Relaxed structures from a DFT study of the gas-phase protolysis SiH2Cl2 + (CH3)3CNH2 → SiHCl2NHC(CH3)3 + H2

They can include metastable forms and fragments. Learned potentials proposed many of the starting structures.

A free molecule (4 C, 2 Cl, 11 H, 1 N and 1 Si atoms, singlet), relaxed in ωB97X-D3(BJ):
19
pbc="F F F"
C 1.063 1.36 0.006
H 0.339 2.048 -0.457
H 1.263 1.714 1.031
H 2.006 1.407 -0.561
C 0.507 -0.072 0.031
C 1.517 -1.02 0.688
H 2.473 -1.013 0.142
H 1.126 -2.049 0.705
H 1.719 -0.712 1.727
C 0.205 -0.542 -1.396
H -0.204 -1.564 -1.395
H -0.515 0.126 -1.897
H 1.126 -0.54 -1.997
N -0.74 -0.115 0.818
H -0.601 0.09 1.797
Si -2.322 0.053 0.251
H -2.736 -0.984 -0.705
Cl -2.703 1.844 -0.691
Cl -3.524 -0.03 1.903
